Relaxed point defects in Mn3Ge (Pm-3m)

Each is one defect in a periodic cell, named by the atoms that it adds and removes. Nearby atoms may have rearranged, and its site needn't be the most stable one. Unless it was free, the lattice is the bulk crystal's, which may come from another functional.

One Mn vacancy (Ge16Mn47, net moment 2.5 μB), relaxed in r2SCAN:
63
Lattice="-7.6722 0 -7.5088 0 -7.6722 -7.5088 -15.3445 -15.3445 -15.0175" pbc="T T T"
Mn -21.157 -21.099 -26.374
Ge -19.191 -19.18 -26.217
Mn -21.099 -19.18 -24.407
Mn -19.181 -17.263 -24.399
Mn -17.188 -21.099 -22.564
Mn -21.103 -17.268 -22.594
Mn -17.258 -17.257 -22.594
Ge -15.344 -19.16 -22.477
Ge -19.198 -15.336 -22.451
Ge -15.344 -15.338 -22.454
Mn -19.181 -17.263 -20.662
Mn -17.273 -15.338 -20.651
Mn -17.205 -19.185 -20.624
Mn -13.484 -19.185 -20.624
Mn -15.344 -17.237 -20.638
Mn -15.344 -13.426 -20.645
Mn -17.277 -13.426 -18.85
Mn -13.412 -13.426 -18.85
Mn -17.275 -17.25 -18.83
Mn -13.414 -17.25 -18.83
Ge -15.344 -15.347 -18.711
Ge -11.498 -15.345 -18.708
Ge -15.344 -11.505 -18.711
Ge -11.498 -11.508 -18.708
Mn -15.344 -17.259 -16.898
Mn -17.265 -15.337 -16.902
Mn -13.424 -15.337 -16.902
Mn -15.344 -13.426 -16.94
Mn -11.501 -13.426 -16.898
Mn -17.265 -11.516 -16.902
Mn -13.424 -11.516 -16.902
Mn -11.508 -9.59 -16.89
Mn -13.501 -13.426 -15.055
Mn -9.593 -13.426 -15.079
Mn -13.431 -9.585 -15.085
Mn -9.586 -9.595 -15.085
Ge -7.672 -7.693 -14.968
Ge -11.526 -11.517 -14.942
Ge -7.672 -11.515 -14.945
Ge -11.491 -7.664 -14.942
Mn -11.536 -13.426 -13.153
Mn -11.508 -9.59 -13.153
Mn -9.601 -11.515 -13.143
Mn -7.672 -9.616 -13.129
Mn -13.416 -7.666 -13.143
Mn -9.533 -7.668 -13.115
Mn -5.812 -7.668 -13.115
Mn -9.532 -5.754 -11.356
Mn -9.602 -9.603 -11.321
Mn -5.742 -9.603 -11.321
Ge -7.672 -7.689 -11.181
Ge -3.846 -7.673 -11.199
Ge -7.672 -3.819 -11.181
Mn -7.672 -9.594 -9.389
Mn -9.59 -7.672 -9.39
Mn -5.754 -7.672 -9.39
Mn -7.672 -5.754 -9.395
Mn -3.844 -5.754 -9.389
Mn -9.59 -3.836 -9.39
Mn -5.751 -5.754 -7.57
Ge -3.818 -3.845 -7.434
Mn -3.808 -5.754 -5.644
Mn -5.744 -3.843 -5.634

One Ge vacancy (Ge15Mn48, net moment 0.2 μB), relaxed in r2SCAN:
63
Lattice="-7.6722 0 -7.5088 0 -7.6722 -7.5088 -15.3445 -15.3445 -15.0175" pbc="T T T"
Mn -21.088 -21.094 -26.345
Ge -19.167 -19.203 -26.227
Mn -21.096 -19.172 -24.436
Mn -17.237 -21.165 -22.645
Mn -17.253 -17.273 -22.635
Mn -21.106 -17.248 -22.61
Ge -15.339 -19.204 -22.487
Ge -19.186 -15.345 -22.489
Ge -15.339 -15.345 -22.492
Mn -17.266 -19.184 -20.684
Mn -19.171 -17.267 -20.688
Mn -15.347 -17.271 -20.686
Mn -17.259 -15.345 -20.721
Mn -15.342 -21.077 -20.634
Mn -21.062 -15.345 -20.627
Mn -13.406 -17.268 -18.889
Mn -13.406 -13.422 -18.889
Mn -17.266 -17.192 -18.844
Ge -15.317 -15.345 -18.751
Mn -17.266 -13.498 -18.844
Ge -11.513 -15.345 -18.712
Ge -15.352 -11.539 -18.712
Ge -11.494 -11.488 -18.718
Mn -11.504 -17.274 -16.914
Mn -15.337 -17.188 -16.918
Mn -13.412 -15.345 -16.925
Mn -15.337 -13.502 -16.918
Mn -11.504 -13.416 -16.914
Mn -17.26 -11.544 -16.92
Mn -13.424 -11.519 -16.927
Mn -13.433 -13.442 -15.102
Mn -9.581 -13.417 -15.126
Mn -13.439 -9.604 -15.11
Mn -9.564 -9.526 -15.137
Ge -11.508 -11.508 -14.996
Ge -7.667 -11.486 -14.978
Ge -11.521 -7.673 -14.959
Mn -7.654 -7.673 -14.876
Mn -11.498 -13.423 -13.18
Mn -7.675 -13.42 -13.177
Mn -13.415 -11.517 -13.171
Mn -9.593 -11.506 -13.176
Mn -11.506 -9.604 -13.187
Mn -13.424 -7.673 -13.179
Mn -7.67 -9.614 -13.125
Mn -9.626 -7.673 -13.106
Mn -9.601 -9.611 -11.328
Mn -5.744 -9.597 -11.328
Mn -9.601 -5.735 -11.328
Ge -7.675 -7.673 -11.198
Ge -3.838 -7.673 -11.219
Ge -7.679 -3.807 -11.204
Mn -7.679 -9.608 -9.416
Mn -3.82 -9.529 -9.374
Mn -9.593 -7.673 -9.413
Mn -5.775 -7.673 -9.398
Mn -3.82 -5.817 -9.374
Mn -7.679 -5.738 -9.416
Mn -9.587 -3.802 -9.411
Mn -5.767 -5.742 -7.601
Ge -3.836 -3.838 -7.488
Mn -3.834 -5.742 -5.678
Mn -5.743 -3.829 -5.663
